Relaxed crystal structures

Bi2Zr2O7 (Fd-3m), relaxed in HSE06:
{"group": "Fd-3m", "origin": 2, "cell": {"a": 10.695}, "sites": [["Bi", "16c", 0, 0, 0], ["Zr", "16d", 0.5, 0.5, 0.5], ["O", "8a", 0.125, 0.125, 0.125], ["O", "48f", 0.4167, 0.125, 0.125]]}

ZrP2O7 (Pnnm), relaxed in HSE06:
{"group": "Pnnm", "cell": {"a": 6.785, "b": 8.468, "c": 5.429}, "sites": [["Zr", "2a", 0, 0, 0], ["P", "4g", 0.1889, 0.3931, 0], ["O", "2c", 0, 0.5, 0], ["O", "4g", 0.1187, 0.2241, 0], ["O", "8h", 0.1978, 0.933, 0.2691]]}

Li6Zr2O7 (C2/c), relaxed in HSE06:
{"group": "C2/c", "cell": {"a": 10.393, "b": 5.962, "c": 10.182, "beta": 100.22}, "sites": [["Li", "8f", 0.0598, 0.1447, 0.0824], ["Li", "8f", 0.0672, 0.4009, 0.6012], ["Li", "8f", 0.207, 0.1288, 0.8963], ["Zr", "8f", 0.1834, 0.3781, 0.364], ["O", "4e", 0, 0.3432, 0.25], ["O", "8f", 0.1214, 0.3777, 0.9774], ["O", "8f", 0.1331, 0.1317, 0.5023], ["O", "8f", 0.2539, 0.1118, 0.2575]]}

BaZr(BO3)2 (R-3c), relaxed in HSE06:
{"group": "R-3c", "cell": {"a": 5.148, "c": 34.469}, "sites": [["Ba", "6a", 0, 0, 0.25], ["Zr", "6b", 0, 0, 0], ["B", "12c", 0, 0, 0.1315], ["O", "36f", 0.0349, 0.4548, 0.2973]]}

PbZrO3 (Pm-3m), relaxed in HSE06:
{"group": "Pm-3m", "cell": {"a": 4.148}, "sites": [["Pb", "1a", 0, 0, 0], ["Zr", "1b", 0.5, 0.5, 0.5], ["O", "3c", 0, 0.5, 0.5]]}
